Relaxed structures: I4/mcm Hf2Si(001) on C2 Ni5Ge3(100)

1 cell of Hf2Si(001) on 1 of Ni5Ge3(100), with [010] along [001]; the film is strained by +1.8% and −3.9% in the plane and +0.9% along its normal. The learned potential PET-MAD placed the film on the substrate, for up to three pairs of terminations. DFT then relaxed up to 6 Å on each side of the interface, with the rest of the substrate held and the rest of the film rigid, and the same atoms of each slab alone.

The interface (18 Ge, 20 Hf, 30 Ni and 10 Si atoms), relaxed in r2SCAN+rVV10:
78
Lattice="6.2858 0 0 0 6.6585 0 0 0 40.32" pbc="T T F"
Ge 1.147 0.961 7.244
Ge 4.284 2.202 7.246
Ni 5.317 0.028 7.839
Ni 2.173 3.138 7.843
Ge 0.259 4.656 8.208
Ge 3.404 5.165 8.181
Ni 3.056 0.771 8.624
Ni 6.199 2.388 8.612
Ni 0.83 0.057 9.558
Ni 3.98 3.115 9.554
Ni 1.947 4.481 10.001
Ni 5.054 5.367 10
Ge 4.986 1.081 10.21
Ge 1.842 2.102 10.211
Ni 2.885 0.001 10.993
Ni 6.042 3.201 10.972
Ge 3.933 4.224 11.681
Ge 0.791 5.597 11.681
Ni 1.833 3.218 12.337
Ni 4.983 6.639 12.324
Ge 6.024 2.035 13.028
Ge 2.881 1.149 13.05
Ni 5.896 4.349 13.237
Ni 2.789 5.491 13.239
Ni 0.599 6.579 13.934
Ni 3.723 3.25 13.959
Ni 4.711 1.02 14.655
Ni 1.533 2.162 14.654
Ge 1.425 4.458 14.833
Ge 4.598 5.372 14.858
Ni 2.521 6.646 15.469
Ni 5.581 3.361 15.651
Ge 0.404 0.878 16.262
Ge 3.535 2.172 16.316
Ni 1.426 3.186 16.919
Ni 4.628 6.532 16.942
Ge 2.574 5.194 17.219
Ge 5.647 4.529 17.835
Ni 2.21 0.79 17.898
Ni 5.589 2.135 17.89
Ni 3.364 3.11 18.537
Ni 1.452 4.673 19.131
Ni 3.759 5.477 19.159
Ge 1.163 2.408 19.343
Ni 6.095 6.414 19.366
Ge 4.233 1.144 19.49
Ni 5.347 3.791 20.134
Ni 2.047 0.37 20.296
Hf 3.102 2.779 21.444
Hf 6.2 1.545 21.58
Hf 1.014 4.985 21.563
Hf 4.239 5.989 21.578
Si 2.106 0.52 22.769
Si 5.222 3.781 22.783
Hf 4.244 1.56 24.131
Hf 1.111 2.754 24.12
Hf 3.039 4.87 24.118
Hf 6.186 6.087 24.116
Si 2.073 0.487 25.439
Si 5.218 3.817 25.439
Hf 6.178 1.56 26.717
Hf 3.038 2.751 26.715
Hf 1.111 4.88 26.72
Hf 4.254 6.084 26.717
Si 2.073 0.49 28.017
Si 5.215 3.818 28.019
Hf 4.256 1.554 29.34
Hf 1.112 2.754 29.336
Hf 3.031 4.887 29.34
Hf 6.175 6.082 29.336
Si 2.071 0.491 30.628
Si 5.217 3.818 30.628
Hf 3.093 2.683 31.95
Hf 1.051 4.957 31.949
Hf 4.194 6.011 31.946
Hf 6.238 1.63 31.951
Si 2.075 0.491 33.101
Si 5.215 3.822 33.1

The slab of C2 Ni5Ge3(100) alone (18 Ge and 30 Ni atoms), relaxed in r2SCAN+rVV10:
48
Lattice="6.2858 0 0 0 6.6585 0 0 0 25.6" pbc="T T F"
Ge 1.147 0.961 6.533
Ge 4.284 2.202 6.535
Ni 5.317 0.028 7.127
Ni 2.173 3.138 7.131
Ge 0.259 4.656 7.497
Ge 3.404 5.165 7.47
Ni 3.056 0.771 7.913
Ni 6.199 2.388 7.901
Ni 0.83 0.057 8.847
Ni 3.98 3.115 8.842
Ni 1.947 4.481 9.29
Ni 5.054 5.367 9.289
Ge 4.986 1.081 9.499
Ge 1.842 2.102 9.5
Ni 2.885 0.001 10.281
Ni 6.042 3.201 10.261
Ge 3.933 4.224 10.97
Ge 0.791 5.597 10.969
Ni 1.833 3.218 11.625
Ni 4.983 6.639 11.613
Ge 2.881 1.149 12.339
Ge 6.024 2.035 12.317
Ni 5.896 4.349 12.526
Ni 2.789 5.491 12.527
Ni 3.723 3.25 13.248
Ni 0.599 6.579 13.222
Ni 4.711 1.02 13.944
Ni 1.533 2.162 13.942
Ge 1.444 4.47 14.125
Ge 4.586 5.371 14.143
Ni 5.646 3.369 14.838
Ni 2.506 6.479 14.831
Ge 0.397 0.821 15.523
Ge 3.543 2.343 15.527
Ni 1.449 3.336 16.194
Ni 4.586 6.514 16.202
Ni 2.276 1.042 16.948
Ni 5.438 2.14 16.951
Ge 5.737 4.491 17.015
Ge 2.592 5.35 17.008
Ni 0.127 0.036 17.927
Ni 3.274 3.138 17.921
Ni 1.19 4.492 18.59
Ni 4.322 5.345 18.59
Ge 4.342 1.054 18.787
Ge 1.197 2.127 18.789
Ni 2.262 0.009 19.096
Ni 5.404 3.175 19.099

The strained slab of I4/mcm Hf2Si(001) alone (20 Hf and 10 Si atoms), relaxed in r2SCAN+rVV10:
30
Lattice="6.2858 0 0 0 6.6585 0 0 0 25.6" pbc="T T F"
Hf 6.2 1.549 7.028
Hf 3.056 2.701 7.03
Hf 1.064 4.878 7.029
Hf 4.208 6.03 7.03
Si 2.06 0.46 8.24
Si 5.204 3.789 8.241
Hf 4.234 1.53 9.553
Hf 1.092 2.719 9.553
Hf 3.03 4.86 9.553
Hf 6.173 6.048 9.553
Si 2.059 0.459 10.878
Si 5.204 3.791 10.877
Hf 6.165 1.531 12.175
Hf 3.025 2.721 12.173
Hf 1.099 4.851 12.178
Hf 4.242 6.055 12.174
Si 2.061 0.461 13.475
Si 5.202 3.789 13.476
Hf 4.243 1.525 14.798
Hf 1.1 2.724 14.793
Hf 3.019 4.857 14.798
Hf 6.162 6.052 14.794
Si 2.059 0.462 16.086
Si 5.204 3.789 16.085
Hf 6.225 1.601 17.409
Hf 3.08 2.654 17.408
Hf 1.039 4.928 17.407
Hf 4.182 5.981 17.404
Si 2.062 0.462 18.559
Si 5.202 3.792 18.557

The interface (18 Ge, 20 Hf, 30 Ni and 10 Si atoms), relaxed in r2SCAN+rVV10:
78
Lattice="6.2858 0 0 0 6.6585 0 0 0 38.4" pbc="T T F"
Ge 1.147 0.961 6.625
Ge 4.284 2.202 6.628
Ni 5.317 0.028 7.22
Ni 2.173 3.138 7.224
Ge 0.259 4.656 7.59
Ge 3.404 5.165 7.563
Ni 3.056 0.771 8.005
Ni 6.199 2.388 7.993
Ni 0.83 0.057 8.94
Ni 3.98 3.115 8.935
Ni 1.947 4.481 9.382
Ni 5.054 5.367 9.381
Ge 4.986 1.081 9.591
Ge 1.842 2.102 9.593
Ni 2.885 0.001 10.374
Ni 6.042 3.201 10.354
Ge 3.933 4.224 11.063
Ge 0.791 5.597 11.062
Ni 1.833 3.218 11.718
Ni 4.983 6.639 11.705
Ge 2.881 1.149 12.431
Ge 6.024 2.035 12.409
Ni 5.896 4.349 12.618
Ni 2.789 5.491 12.62
Ni 3.723 3.25 13.34
Ni 0.599 6.579 13.315
Ni 4.711 1.02 14.036
Ni 1.533 2.162 14.035
Ge 1.442 4.478 14.236
Ge 4.584 5.363 14.251
Ni 5.663 3.361 14.914
Ni 2.526 6.49 14.906
Ge 0.384 0.737 15.543
Ge 3.526 2.42 15.545
Ni 1.387 3.438 16.377
Ni 4.525 6.405 16.384
Ni 2.357 1.091 16.983
Ni 5.515 2.084 16.981
Ge 5.57 4.404 17.257
Ge 2.427 5.432 17.257
Ni 3.414 3.394 17.805
Ni 0.269 6.438 17.809
Ge 4.276 0.988 18.554
Ge 1.134 2.198 18.556
Ni 1.238 4.434 19.331
Ni 4.381 5.411 19.33
Ni 2.213 0.237 19.392
Ni 5.355 2.948 19.39
Si 3.269 3.425 20.147
Si 0.127 6.42 20.15
Hf 4.284 1.051 21.391
Hf 1.142 2.135 21.392
Hf 5.466 4.328 21.598
Hf 2.324 5.516 21.598
Si 3.276 3.242 22.789
Si 0.133 6.601 22.789
Hf 2.314 1.004 24.064
Hf 5.457 2.182 24.064
Hf 1.109 4.309 24.102
Hf 4.252 5.535 24.102
Si 3.288 3.25 25.389
Si 0.144 6.595 25.39
Hf 4.245 0.999 26.684
Hf 1.105 2.189 26.682
Hf 5.464 4.319 26.687
Hf 2.321 5.523 26.684
Si 3.283 3.258 27.991
Si 0.142 6.587 27.989
Hf 2.314 0.999 29.311
Hf 5.457 2.188 29.307
Hf 1.106 4.33 29.31
Hf 4.251 5.515 29.307
Si 3.284 3.257 30.57
Si 0.138 6.588 30.568
Hf 4.295 1.026 31.816
Hf 1.151 2.159 31.813
Hf 5.413 4.358 31.813
Hf 2.271 5.494 31.809

The strained slab of I4/mcm Hf2Si(001) alone (20 Hf and 10 Si atoms), relaxed in r2SCAN+rVV10:
30
Lattice="6.2858 0 0 0 6.6585 0 0 0 25.6" pbc="T T F"
Si 3.267 3.258 7.07
Si 0.124 6.587 7.07
Hf 4.277 1.053 8.238
Hf 1.134 2.134 8.238
Hf 5.401 4.382 8.238
Hf 2.258 5.464 8.238
Si 3.267 3.258 9.522
Si 0.125 6.587 9.522
Hf 2.302 0.994 10.812
Hf 5.445 2.193 10.812
Hf 1.089 4.324 10.813
Hf 4.232 5.522 10.812
Si 3.267 3.26 12.15
Si 0.123 6.587 12.152
Hf 4.229 1 13.422
Hf 1.089 2.191 13.419
Hf 5.448 4.32 13.424
Hf 2.305 5.524 13.421
Si 3.267 3.259 14.728
Si 0.126 6.588 14.726
Hf 2.299 1 16.048
Hf 5.441 2.189 16.044
Hf 1.091 4.331 16.047
Hf 4.236 5.516 16.044
Si 3.269 3.258 17.307
Si 0.122 6.589 17.305
Hf 2.256 5.495 18.546
Hf 4.279 1.027 18.553
Hf 1.135 2.16 18.55
Hf 5.397 4.359 18.55

The interface (18 Ge, 20 Hf, 30 Ni and 10 Si atoms), relaxed in r2SCAN+rVV10:
78
Lattice="6.2858 0 0 0 6.6585 0 0 0 40.32" pbc="T T F"
Ge 4.369 2.211 6.974
Ni 2.284 3.291 7.567
Ni 5.206 0.034 7.661
Ge 0.244 4.653 7.88
Ge 3.282 5.344 8.061
Ni 0.07 2.315 8.247
Ni 3.012 0.967 8.34
Ni 0.886 0.01 9.14
Ni 4.05 3.177 9.211
Ni 1.895 4.422 9.764
Ni 5.148 5.348 9.752
Ge 5.008 1.08 9.859
Ge 1.831 2.082 9.927
Ni 6.04 3.144 10.662
Ni 2.901 6.62 10.652
Ge 3.935 4.213 11.371
Ge 0.787 5.643 11.365
Ni 1.839 3.21 12.021
Ni 4.981 6.644 12
Ge 2.881 1.149 12.736
Ge 6.024 2.035 12.714
Ni 5.896 4.349 12.923
Ni 2.789 5.491 12.924
Ni 3.723 3.25 13.645
Ni 0.599 6.579 13.619
Ni 4.711 1.02 14.341
Ni 1.533 2.162 14.339
Ge 1.441 4.478 14.528
Ge 4.584 5.364 14.55
Ni 5.661 3.361 15.216
Ni 2.524 6.491 15.206
Ge 0.381 0.725 15.844
Ge 3.525 2.409 15.845
Ni 1.389 3.442 16.672
Ni 4.516 6.396 16.694
Ni 2.344 1.09 17.289
Ni 5.531 2.078 17.284
Ge 5.597 4.407 17.568
Ge 2.411 5.432 17.57
Ni 3.451 3.403 18.042
Ni 0.253 6.471 18.123
Ge 4.257 1.006 18.85
Ge 1.14 2.22 18.861
Ni 1.109 4.49 19.632
Ni 4.432 5.45 19.607
Ni 2.205 0.237 19.701
Ni 5.366 2.925 19.704
Ge 3.226 3.472 20.447
Si 0.11 6.484 20.481
Hf 4.257 1.073 21.719
Hf 1.109 2.173 21.726
Hf 5.447 4.368 21.918
Hf 2.291 5.556 21.931
Si 0.106 6.638 23.114
Si 3.256 3.277 23.154
Hf 2.286 1.036 24.392
Hf 5.435 2.214 24.391
Hf 1.081 4.346 24.428
Hf 4.226 5.572 24.427
Si 3.264 3.284 25.718
Si 0.119 6.63 25.721
Hf 4.221 1.034 27.017
Hf 1.081 2.225 27.014
Hf 5.44 4.354 27.019
Hf 2.297 5.558 27.016
Si 3.258 3.293 28.333
Si 0.118 6.622 28.302
Hf 2.299 1.031 29.643
Hf 5.436 2.23 29.636
Hf 1.08 4.359 29.641
Hf 4.22 5.553 29.641
Si 3.26 3.293 30.933
Si 0.115 6.624 30.906
Hf 4.283 1.095 32.175
Hf 1.114 2.173 32.165
Hf 5.401 4.416 32.167
Hf 2.233 5.494 32.174
Si 0.118 6.626 33.388

The slab of C2 Ni5Ge3(100) alone (18 Ge and 30 Ni atoms), relaxed in r2SCAN+rVV10:
48
Lattice="6.2858 0 0 0 6.6585 0 0 0 26.88" pbc="T T F"
Ge 4.369 2.211 6.798
Ni 2.284 3.291 7.391
Ni 5.206 0.034 7.485
Ge 0.244 4.653 7.704
Ge 3.282 5.344 7.885
Ni 0.07 2.315 8.071
Ni 3.012 0.967 8.164
Ni 0.886 0.01 8.964
Ni 4.05 3.177 9.035
Ni 1.895 4.422 9.587
Ni 5.148 5.348 9.576
Ge 5.008 1.08 9.683
Ge 1.831 2.082 9.751
Ni 6.04 3.144 10.486
Ni 2.901 6.62 10.476
Ge 3.935 4.213 11.195
Ge 0.787 5.643 11.188
Ni 1.839 3.21 11.845
Ni 4.981 6.644 11.824
Ge 6.024 2.035 12.537
Ge 2.881 1.149 12.559
Ni 5.896 4.349 12.747
Ni 2.789 5.491 12.748
Ni 0.599 6.579 13.443
Ni 3.723 3.25 13.468
Ni 4.711 1.02 14.165
Ni 1.533 2.162 14.163
Ge 1.441 4.478 14.352
Ge 4.584 5.364 14.374
Ni 5.624 3.3 15.065
Ni 2.484 6.522 15.088
Ge 0.395 0.852 15.736
Ge 3.528 2.261 15.73
Ni 1.435 3.35 16.411
Ni 4.562 6.579 16.437
Ge 5.632 4.439 17.155
Ge 2.463 5.407 17.214
Ni 5.56 2.101 17.323
Ni 2.288 1.132 17.351
Ni 3.409 3.299 17.892
Ni 0.253 6.489 17.974
Ni 4.387 5.513 18.725
Ni 1.117 4.17 18.788
Ge 4.164 1.13 19.031
Ge 0.909 1.851 19.22
Ni 2.222 6.442 19.42
Ni 5.172 3.196 19.499
Ge 3.085 4.244 20.148

The strained slab of I4/mcm Hf2Si(001) alone (20 Hf and 10 Si atoms), relaxed in r2SCAN+rVV10:
30
Lattice="6.2858 0 0 0 6.6585 0 0 0 25.92" pbc="T T F"
Si 0.104 6.621 6.602
Hf 4.238 1.084 7.818
Hf 1.108 2.207 7.808
Hf 5.386 4.378 7.809
Hf 2.256 5.502 7.819
Si 3.247 3.292 9.038
Si 0.104 6.622 9.044
Hf 2.277 1.028 10.329
Hf 5.422 2.223 10.334
Hf 1.072 4.363 10.334
Hf 4.217 5.556 10.329
Si 3.247 3.294 11.656
Si 0.103 6.621 11.679
Hf 4.209 1.034 12.959
Hf 1.069 2.225 12.957
Hf 5.428 4.354 12.961
Hf 2.285 5.558 12.959
Si 0.106 6.622 14.244
Si 3.246 3.293 14.276
Hf 2.287 1.031 15.586
Hf 5.425 2.23 15.579
Hf 1.068 4.359 15.584
Hf 4.208 5.553 15.583
Si 0.103 6.624 16.848
Si 3.248 3.293 16.875
Hf 4.271 1.095 18.117
Hf 1.102 2.173 18.107
Hf 5.389 4.415 18.109
Hf 2.221 5.494 18.116
Si 0.106 6.626 19.33
